Relaxed structures: I-42d SiO2(110) on Ia-3 Sc2O3(100)

4 cells of SiO2(110) on 1 of Sc2O3(100), with [1-1-1] along [001]; the film is strained by +0.7% and −4.7% in the plane and +1.6% along its normal. The learned potential PET-MAD placed the film on the substrate, for up to three pairs of terminations. DFT then relaxed up to 6 Å on each side of the interface, with the rest of the substrate held and the rest of the film rigid, and the same atoms of each slab alone.

The interface (184 O, 64 Sc and 44 Si atoms), relaxed in r2SCAN+rVV10:
292
Lattice="9.8413 0 0 0 9.8413 0 0 0 56" pbc="T T F"
O 6.272 3.726 7.31
O 8.486 6.121 7.309
Sc 7.379 4.925 8.426
Sc 5.436 2.523 8.469
Sc 9.33 7.316 8.473
Sc 2.461 0.001 8.878
O 3.631 1.706 9.157
O 1.294 8.139 9.156
O 6.395 1.089 9.459
O 8.736 3.509 9.464
O 6.023 6.335 9.463
O 8.369 8.752 9.459
O 1.22 0.989 9.964
O 6.046 3.674 9.981
O 8.712 6.167 9.98
O 3.703 8.853 9.966
Sc 7.507 2.391 10.632
Sc 7.256 7.45 10.633
Sc 5.036 0.363 10.736
Sc 9.727 9.479 10.738
Sc 2.496 2.328 10.831
Sc 2.428 7.515 10.832
Sc 9.573 4.614 10.852
Sc 5.191 5.227 10.853
O 8.817 1.152 11.715
O 3.816 3.744 11.657
O 1.106 6.099 11.656
O 5.946 8.691 11.716
O 3.425 1.072 12.038
O 1.144 3.413 11.966
O 3.778 6.429 11.967
O 1.496 8.77 12.038
O 8.262 3.804 12.118
O 6.502 6.04 12.118
O 6.117 1.499 12.166
O 8.647 8.345 12.166
Sc 2.46 4.919 12.784
Sc 7.38 0 12.869
Sc 9.483 2.446 13.2
Sc 4.604 2.463 13.195
Sc 0.318 7.379 13.195
Sc 5.28 7.397 13.2
Sc 2.46 0 13.569
Sc 7.38 4.921 13.601
O 1.17 1.522 14.26
O 6.091 3.399 14.26
O 8.671 6.442 14.26
O 3.75 8.32 14.26
O 8.32 1.066 14.364
O 3.399 3.855 14.364
O 1.522 5.987 14.364
O 6.442 8.775 14.364
O 3.855 1.17 14.715
O 8.775 3.75 14.715
O 5.987 6.091 14.715
O 1.066 8.671 14.715
Sc 0 0.351 15.654
Sc 2.46 2.46 15.654
Sc 7.381 2.46 15.654
Sc 4.921 4.57 15.654
Sc 0 5.272 15.654
Sc 2.46 7.381 15.654
Sc 7.381 7.381 15.654
Sc 4.921 9.49 15.654
O 5.987 1.17 16.593
O 1.066 3.75 16.593
O 3.855 6.091 16.593
O 8.775 8.671 16.593
O 1.522 1.066 16.944
O 6.442 3.855 16.944
O 8.32 5.987 16.944
O 3.399 8.775 16.944
O 8.671 1.522 17.048
O 3.75 3.399 17.048
O 1.17 6.442 17.048
O 6.091 8.32 17.048
Sc 7.381 0 17.763
Sc 2.46 4.921 17.763
Sc 0.351 2.46 18.114
Sc 5.272 2.46 18.114
Sc 4.57 7.381 18.114
Sc 9.49 7.381 18.114
Sc 2.46 0 18.465
Sc 7.381 4.921 18.465
O 3.75 1.522 19.18
O 8.671 3.399 19.18
O 6.091 6.442 19.18
O 1.17 8.32 19.18
O 6.442 1.066 19.285
O 1.522 3.855 19.285
O 3.399 5.987 19.285
O 8.32 8.775 19.285
O 1.066 1.17 19.636
O 5.987 3.75 19.636
O 8.775 6.091 19.636
O 3.855 8.671 19.636
Sc 4.921 0.351 20.575
Sc 2.46 2.46 20.575
Sc 7.381 2.46 20.575
Sc 0 4.57 20.575
Sc 4.921 5.272 20.575
Sc 2.46 7.381 20.575
Sc 7.381 7.381 20.575
Sc 0 9.49 20.575
O 8.775 1.17 21.514
O 3.855 3.75 21.514
O 1.066 6.091 21.514
O 5.987 8.671 21.514
O 3.399 1.066 21.865
O 8.32 3.855 21.865
O 6.442 5.987 21.865
O 1.522 8.775 21.865
O 6.091 1.522 21.969
O 1.17 3.399 21.969
O 3.75 6.442 21.969
O 8.671 8.32 21.969
Sc 7.38 0.003 22.642
Sc 2.46 4.923 22.621
Sc 4.565 2.446 23.037
Sc 9.525 2.452 23.035
Sc 0.359 7.393 23.045
Sc 5.247 7.386 23.036
Sc 2.442 0.005 23.387
Sc 7.389 4.938 23.453
O 1.181 1.523 24.105
O 3.331 3.833 24.139
O 1.585 6.002 24.142
O 3.718 8.32 24.079
O 6.426 8.794 24.126
O 8.349 1.05 24.165
O 6.071 3.449 24.252
O 8.719 6.418 24.29
O 3.849 1.179 24.511
O 1.026 8.667 24.539
O 8.794 3.744 24.564
O 6.005 6.118 24.573
Sc 7.438 2.311 25.395
Sc 4.686 4.635 25.374
Sc 0.252 5.212 25.394
Sc 7.361 7.612 25.413
Sc 0.006 0.31 25.541
Sc 4.848 9.491 25.482
Sc 2.552 2.382 25.583
Sc 2.378 7.457 25.616
O 6.124 1.072 26.176
O 8.59 8.837 26.387
O 1.093 3.687 26.548
O 3.824 6.119 26.476
O 1.483 1.049 26.762
O 3.784 3.529 26.752
O 1.169 6.273 26.783
O 6.032 8.286 26.771
O 3.409 8.784 26.755
O 8.673 1.664 26.924
Sc 7.202 0.115 27.519
Sc 2.51 4.902 27.653
Sc 0.536 2.283 27.839
Sc 4.467 7.525 27.853
O 6.677 1.241 29.041
O 1.983 3.053 29.11
O 3.094 6.386 29.059
O 5.754 7.681 29.359
O 4.3 2.012 30.078
Si 5.882 1.664 30.355
Si 2.739 2.332 30.37
Si 2.841 6.822 30.608
O 6.429 5.475 30.719
O 1.946 0.968 30.814
Si 5.79 6.973 30.783
O 2.164 8.286 30.766
O 6.573 2.932 31.108
O 1.789 5.781 31.244
O 5.989 0.425 31.38
O 4.264 6.852 31.376
O 2.582 3.309 31.641
O 6.714 7.774 31.836
Si 2.121 9.527 31.808
Si 6.43 4.338 31.873
Si 1.792 4.555 32.281
Si 6.747 9.286 32.386
O 0.27 4.262 32.658
O 5.049 4.48 32.687
O 3.495 9.629 32.66
O 8.273 9.689 32.683
O 0.945 9.37 32.908
O 7.595 4.568 32.961
O 2.609 4.892 33.623
Si 8.945 4.264 33.772
Si 9.405 9.242 33.75
O 5.922 9.348 33.766
Si 4.09 4.335 33.959
Si 4.331 9.213 33.979
O 9.137 7.757 34.333
O 4.1 2.776 34.356
O 8.906 2.787 34.4
O 3.987 7.685 34.378
O 9.169 5.288 35.007
O 9.343 0.342 35.061
O 4.048 0.339 35.228
O 4.512 5.209 35.234
Si 4.462 1.855 35.616
Si 9.383 1.855 35.616
Si 4.462 6.775 35.616
Si 9.383 6.775 35.616
O 1.056 2.128 36.093
O 5.977 2.128 36.093
O 1.056 7.049 36.093
O 5.977 7.049 36.093
O 3.516 2.126 36.892
O 8.437 2.126 36.892
O 3.516 7.047 36.892
O 8.437 7.047 36.892
Si 2.001 1.854 37.37
Si 6.922 1.854 37.37
Si 2.001 6.775 37.37
Si 6.922 6.775 37.37
O 1.716 0.345 37.857
O 6.637 0.345 37.857
O 1.716 5.266 37.857
O 6.637 5.266 37.857
O 1.722 2.805 38.64
O 6.643 2.805 38.64
O 1.722 7.725 38.64
O 6.643 7.725 38.64
Si 2.002 4.315 39.126
Si 6.923 4.315 39.126
Si 2.002 9.236 39.126
Si 6.923 9.236 39.126
O 3.516 4.589 39.603
O 8.437 4.589 39.603
O 3.516 9.51 39.603
O 8.437 9.51 39.603
O 1.056 4.586 40.402
O 5.977 4.586 40.402
O 1.056 9.507 40.402
O 5.977 9.507 40.402
Si 4.462 4.315 40.879
Si 9.382 4.315 40.879
Si 4.462 9.235 40.879
Si 9.382 9.235 40.879
O 4.176 2.806 41.367
O 9.097 2.806 41.367
O 4.176 7.726 41.367
O 9.097 7.726 41.367
O 4.182 0.344 42.15
O 9.103 0.344 42.15
O 4.182 5.265 42.15
O 9.103 5.265 42.15
Si 4.462 1.855 42.635
Si 9.383 1.855 42.635
Si 4.462 6.775 42.635
Si 9.383 6.775 42.635
O 1.056 2.128 43.113
O 5.977 2.128 43.113
O 1.056 7.049 43.113
O 5.977 7.049 43.113
O 3.519 2.143 43.914
O 8.44 2.143 43.914
O 3.519 7.063 43.914
O 8.44 7.063 43.914
Si 2.005 1.856 44.385
Si 6.925 1.856 44.385
Si 2.005 6.776 44.385
Si 6.925 6.776 44.385
O 1.758 0.346 44.887
O 6.679 0.346 44.887
O 1.758 5.266 44.887
O 6.679 5.266 44.887
O 1.691 2.804 45.653
O 6.612 2.804 45.653
O 1.691 7.724 45.653
O 6.612 7.724 45.653
Si 2.021 4.305 46.15
Si 6.942 4.305 46.15
Si 2.021 9.226 46.15
Si 6.942 9.226 46.15
O 3.555 4.513 46.61
O 8.476 4.513 46.61
O 3.555 9.433 46.61
O 8.476 9.433 46.61
O 1.048 4.567 47.416
O 5.969 4.567 47.416
O 1.048 9.488 47.416
O 5.969 9.488 47.416
Si 4.547 3.877 47.712
Si 9.468 3.877 47.712
Si 4.547 8.798 47.712
Si 9.468 8.798 47.712
O 4.193 2.763 48.665
O 9.114 2.763 48.665
O 4.193 7.684 48.665
O 9.114 7.684 48.665

The strained slab of I-42d SiO2(110) alone (88 O and 44 Si atoms), relaxed in r2SCAN+rVV10:
132
Lattice="9.8413 0 0 0 9.8413 0 0 0 33.6" pbc="T T F"
O 5.862 2.557 7.011
O 4.288 6.686 7.849
Si 5.939 1.934 8.389
O 6.518 0.419 8.678
O 1.872 0.49 8.925
O 6.386 5.284 8.943
Si 5.527 6.632 8.973
O 4.391 1.757 9.141
O 2.287 5.164 9.083
Si 3.17 6.524 9.051
O 6.592 7.798 9.215
O 2.106 7.723 9.303
Si 2.958 1.488 9.618
O 6.772 2.73 9.614
Si 6.734 9.265 9.879
Si 1.848 9.119 10.002
Si 6.465 4.193 10.132
O 2.111 2.722 10.164
O 4.363 6.671 10.182
Si 1.74 4.296 10.341
O 8.142 9.479 10.646
O 0.18 4.485 10.657
O 5.011 4.242 10.833
O 3.164 9.837 10.841
O 0.756 9.109 11.139
O 5.673 9.37 11.12
O 7.515 4.668 11.274
O 2.533 4.814 11.649
Si 8.956 4.323 11.877
Si 4.327 9.243 11.937
Si 9.144 9.174 11.851
Si 4.009 4.308 12.053
O 3.914 2.763 12.505
O 9.011 2.822 12.457
O 8.88 7.724 12.486
O 3.97 7.782 12.506
O 9.156 0.369 13.096
O 4.283 0.335 13.233
O 9.252 5.273 13.153
O 4.425 5.234 13.291
Si 4.423 1.863 13.707
Si 9.344 1.863 13.707
Si 4.423 6.784 13.707
Si 9.344 6.784 13.707
O 1.017 2.137 14.184
O 5.938 2.137 14.184
O 1.017 7.058 14.184
O 5.938 7.058 14.184
O 3.478 2.134 14.983
O 8.398 2.134 14.983
O 3.478 7.055 14.983
O 8.398 7.055 14.983
Si 1.963 1.863 15.461
Si 6.883 1.863 15.461
Si 1.963 6.783 15.461
Si 6.883 6.783 15.461
O 1.677 0.354 15.948
O 6.598 0.354 15.948
O 1.677 5.274 15.948
O 6.598 5.274 15.948
O 1.683 2.813 16.731
O 6.604 2.813 16.731
O 1.683 7.734 16.731
O 6.604 7.734 16.731
Si 1.963 4.323 17.217
Si 6.884 4.323 17.217
Si 1.963 9.244 17.217
Si 6.884 9.244 17.217
O 3.478 4.597 17.694
O 8.398 4.597 17.694
O 3.478 9.518 17.694
O 8.398 9.518 17.694
O 1.017 4.595 18.493
O 5.938 4.595 18.493
O 1.017 9.515 18.493
O 5.938 9.515 18.493
Si 4.423 4.323 18.971
Si 9.344 4.323 18.971
Si 4.423 9.244 18.971
Si 9.344 9.244 18.971
O 4.138 2.814 19.458
O 9.058 2.814 19.458
O 4.138 7.735 19.458
O 9.058 7.735 19.458
O 4.144 0.353 20.241
O 9.064 0.353 20.241
O 4.144 5.273 20.241
O 9.064 5.273 20.241
Si 4.423 1.863 20.727
Si 9.344 1.863 20.727
Si 4.423 6.784 20.727
Si 9.344 6.784 20.727
O 1.017 2.137 21.204
O 5.938 2.137 21.204
O 1.017 7.058 21.204
O 5.938 7.058 21.204
O 3.48 2.151 22.006
O 8.401 2.151 22.006
O 3.48 7.072 22.006
O 8.401 7.072 22.006
Si 1.966 1.864 22.476
Si 6.887 1.864 22.476
Si 1.966 6.785 22.476
Si 6.887 6.785 22.476
O 1.72 0.354 22.978
O 6.64 0.354 22.978
O 1.72 5.275 22.978
O 6.64 5.275 22.978
O 1.652 2.812 23.744
O 6.573 2.812 23.744
O 1.652 7.733 23.744
O 6.573 7.733 23.744
Si 1.982 4.314 24.241
Si 6.903 4.314 24.241
Si 1.982 9.234 24.241
Si 6.903 9.234 24.241
O 3.516 4.521 24.701
O 8.437 4.521 24.701
O 3.516 9.442 24.701
O 8.437 9.442 24.701
O 1.009 4.575 25.507
O 5.93 4.575 25.507
O 1.009 9.496 25.507
O 5.93 9.496 25.507
Si 4.508 3.885 25.803
Si 9.429 3.885 25.803
Si 4.508 8.806 25.803
Si 9.429 8.806 25.803
O 4.155 2.772 26.757
O 9.075 2.772 26.757
O 4.155 7.692 26.757
O 9.075 7.692 26.757

The interface (184 O, 64 Sc and 44 Si atoms), relaxed in r2SCAN+rVV10:
292
Lattice="9.8413 0 0 0 9.8413 0 0 0 56" pbc="T T F"
O 8.388 6.138 7.215
Sc 4.569 7.184 8.405
Sc 9.37 7.322 8.378
Sc 7.641 4.934 8.593
Sc 2.415 0.118 8.734
O 1.343 8.156 8.927
O 3.66 1.528 9.22
O 6.145 6.564 9.197
O 8.879 3.501 9.283
O 3.496 5.941 9.316
O 6.584 0.968 9.412
O 3.908 8.7 9.43
O 8.446 8.693 9.377
O 6.215 3.91 9.674
O 1.175 1.056 9.832
O 8.749 6.106 9.872
Sc 5.095 0.454 10.426
Sc 7.415 2.397 10.387
Sc 5.031 5.153 10.618
Sc 2.434 7.289 10.607
Sc 2.573 2.319 10.715
Sc 7.355 7.495 10.679
Sc 9.763 9.535 10.666
Sc 9.694 4.529 10.776
O 1.097 6.072 11.529
O 8.801 1.177 11.591
O 3.891 3.724 11.559
O 5.934 8.697 11.558
O 1.532 8.728 11.837
O 3.427 1.044 11.926
O 1.197 3.401 11.887
O 6.449 6.015 11.91
O 6.106 1.559 11.987
O 8.313 3.835 11.973
O 3.746 6.428 11.981
O 8.649 8.365 12.071
Sc 7.33 0.061 12.722
Sc 2.495 4.914 12.708
Sc 4.619 2.433 13.072
Sc 9.478 2.442 13.075
Sc 0.35 7.385 13.072
Sc 5.262 7.389 13.053
Sc 7.369 4.925 13.432
Sc 2.473 9.826 13.409
O 1.17 1.522 14.125
O 6.091 3.399 14.125
O 8.671 6.442 14.125
O 3.75 8.32 14.125
O 8.32 1.066 14.229
O 3.399 3.855 14.229
O 1.522 5.987 14.229
O 6.442 8.775 14.229
O 3.855 1.17 14.581
O 8.775 3.75 14.581
O 5.987 6.091 14.581
O 1.066 8.671 14.581
Sc 0 0.351 15.519
Sc 2.46 2.46 15.519
Sc 7.381 2.46 15.519
Sc 4.921 4.57 15.519
Sc 0 5.272 15.519
Sc 2.46 7.381 15.519
Sc 7.381 7.381 15.519
Sc 4.921 9.49 15.519
O 5.987 1.17 16.458
O 1.066 3.75 16.458
O 3.855 6.091 16.458
O 8.775 8.671 16.458
O 1.522 1.066 16.809
O 6.442 3.855 16.809
O 8.32 5.987 16.809
O 3.399 8.775 16.809
O 8.671 1.522 16.914
O 3.75 3.399 16.914
O 1.17 6.442 16.914
O 6.091 8.32 16.914
Sc 7.381 0 17.629
Sc 2.46 4.921 17.629
Sc 0.351 2.46 17.98
Sc 5.272 2.46 17.98
Sc 4.57 7.381 17.98
Sc 9.49 7.381 17.98
Sc 2.46 0 18.331
Sc 7.381 4.921 18.331
O 3.75 1.522 19.046
O 8.671 3.399 19.046
O 6.091 6.442 19.046
O 1.17 8.32 19.046
O 6.442 1.066 19.15
O 1.522 3.855 19.15
O 3.399 5.987 19.15
O 8.32 8.775 19.15
O 1.066 1.17 19.501
O 5.987 3.75 19.501
O 8.775 6.091 19.501
O 3.855 8.671 19.501
Sc 4.921 0.351 20.44
Sc 2.46 2.46 20.44
Sc 7.381 2.46 20.44
Sc 0 4.57 20.44
Sc 4.921 5.272 20.44
Sc 2.46 7.381 20.44
Sc 7.381 7.381 20.44
Sc 0 9.49 20.44
O 8.775 1.17 21.379
O 3.855 3.75 21.379
O 1.066 6.091 21.379
O 5.987 8.671 21.379
O 3.399 1.066 21.73
O 8.32 3.855 21.73
O 6.442 5.987 21.73
O 1.522 8.775 21.73
O 6.091 1.522 21.834
O 1.17 3.399 21.834
O 3.75 6.442 21.834
O 8.671 8.32 21.834
Sc 7.369 0.016 22.537
Sc 2.472 4.918 22.54
Sc 4.571 2.457 22.895
Sc 9.506 2.454 22.903
Sc 0.357 7.401 22.893
Sc 5.22 7.42 22.89
Sc 7.367 4.934 23.246
Sc 2.486 9.811 23.258
O 6.095 3.419 23.918
O 1.206 1.52 23.971
O 1.522 5.992 24.006
O 3.722 8.307 23.974
O 6.404 8.821 24.004
O 8.315 1.094 24.085
O 3.388 3.826 24.092
O 8.665 6.424 24.079
O 3.914 1.18 24.412
O 8.778 3.749 24.44
O 5.953 6.123 24.374
O 1.023 8.684 24.374
Sc 0.145 5.303 25.209
Sc 7.272 7.554 25.232
Sc 0.019 0.314 25.34
Sc 7.362 2.503 25.306
Sc 4.876 4.684 25.317
Sc 2.55 2.353 25.368
Sc 2.421 7.504 25.545
Sc 4.766 9.441 25.54
O 8.65 8.765 26.128
O 1.125 3.753 26.215
O 3.63 5.954 26.24
O 6.43 3.962 26.501
O 3.227 8.929 26.526
O 5.967 1.211 26.57
O 6.109 8.307 26.634
O 1.396 1.167 26.665
O 1.021 6.33 26.714
O 8.579 1.655 26.875
O 3.727 3.341 26.936
Sc 2.339 4.982 27.311
Sc 7.357 9.661 27.302
Sc 0.375 2.464 27.533
Sc 5.478 2.808 27.679
O 1.188 3.843 29.038
O 7.448 8.908 29.167
O 6.325 3.386 29.465
O 8.763 4.21 30.392
Si 0.533 4.31 30.402
Si 7.138 4.076 30.613
Si 7.182 9.088 30.675
O 1.183 5.754 30.876
O 1.152 0.669 30.953
O 6.715 0.769 31.003
O 6.647 5.575 31.017
O 6.202 8.092 31.515
O 8.636 8.93 31.481
O 0.996 3.299 31.666
Si 0.244 9.415 31.757
O 6.907 3.201 32.015
Si 1.269 1.824 32.112
Si 6.141 6.601 32.123
O 1.179 8.185 32.145
Si 6.415 1.694 32.259
Si 1.093 6.547 32.276
O 4.647 6.234 32.635
O 4.883 1.438 32.693
O 9.492 6.103 32.832
O 9.814 1.002 32.933
O 2.4 1.61 33.2
O 2.205 6.2 33.388
O 7.01 6.512 33.511
O 7.266 1.19 33.568
Si 3.859 1.642 33.897
Si 3.71 6.488 33.915
Si 8.521 6.543 34.019
Si 8.714 1.536 34.111
O 4.111 3.099 34.504
O 9.026 3.069 34.473
O 3.979 7.982 34.474
O 8.963 8.05 34.457
O 3.929 0.608 35.138
O 3.95 5.541 35.208
O 8.769 5.575 35.288
O 8.977 0.658 35.412
Si 3.725 4.036 35.738
Si 8.645 4.036 35.738
Si 3.725 8.956 35.738
Si 8.645 8.956 35.738
O 2.21 3.762 36.215
O 7.131 3.762 36.215
O 2.21 8.682 36.215
O 7.131 8.682 36.215
O 4.671 3.764 37.014
O 9.591 3.764 37.014
O 4.671 8.685 37.014
O 9.591 8.685 37.014
Si 1.265 4.036 37.492
Si 6.185 4.036 37.492
Si 1.265 8.957 37.492
Si 6.185 8.957 37.492
O 1.55 0.624 37.979
O 6.471 0.624 37.979
O 1.55 5.545 37.979
O 6.471 5.545 37.979
O 1.544 3.086 38.762
O 6.465 3.086 38.762
O 1.544 8.006 38.762
O 6.465 8.006 38.762
Si 1.264 1.575 39.248
Si 6.185 1.575 39.248
Si 1.264 6.496 39.248
Si 6.185 6.496 39.248
O 4.67 1.301 39.725
O 9.591 1.301 39.725
O 4.67 6.222 39.725
O 9.591 6.222 39.725
O 2.21 1.304 40.524
O 7.131 1.304 40.524
O 2.21 6.225 40.524
O 7.131 6.225 40.524
Si 3.725 1.576 41.001
Si 8.646 1.576 41.001
Si 3.725 6.496 41.001
Si 8.646 6.496 41.001
O 4.01 3.085 41.489
O 8.931 3.085 41.489
O 4.01 8.005 41.489
O 8.931 8.005 41.489
O 4.005 0.625 42.272
O 8.925 0.625 42.272
O 4.005 5.546 42.272
O 8.925 5.546 42.272
Si 3.725 4.036 42.758
Si 8.645 4.036 42.758
Si 3.725 8.956 42.758
Si 8.645 8.956 42.758
O 2.21 3.762 43.235
O 7.131 3.762 43.235
O 2.21 8.682 43.235
O 7.131 8.682 43.235
O 4.668 3.748 44.036
O 9.588 3.748 44.036
O 4.668 8.668 44.036
O 9.588 8.668 44.036
Si 1.262 4.035 44.507
Si 6.182 4.035 44.507
Si 1.262 8.955 44.507
Si 6.182 8.955 44.507
O 1.508 0.624 45.009
O 6.429 0.624 45.009
O 1.508 5.545 45.009
O 6.429 5.545 45.009
O 1.575 3.086 45.775
O 6.496 3.086 45.775
O 1.575 8.007 45.775
O 6.496 8.007 45.775
Si 1.245 1.585 46.272
Si 6.166 1.585 46.272
Si 1.245 6.506 46.272
Si 6.166 6.506 46.272
O 4.632 1.378 46.732
O 9.553 1.378 46.732
O 4.632 6.298 46.732
O 9.553 6.298 46.732
O 2.218 1.323 47.538
O 7.139 1.323 47.538
O 2.218 6.244 47.538
O 7.139 6.244 47.538
Si 3.64 2.013 47.834
Si 8.56 2.013 47.834
Si 3.64 6.934 47.834
Si 8.56 6.934 47.834
O 3.994 3.127 48.787
O 8.914 3.127 48.787
O 3.994 8.048 48.787
O 8.914 8.048 48.787
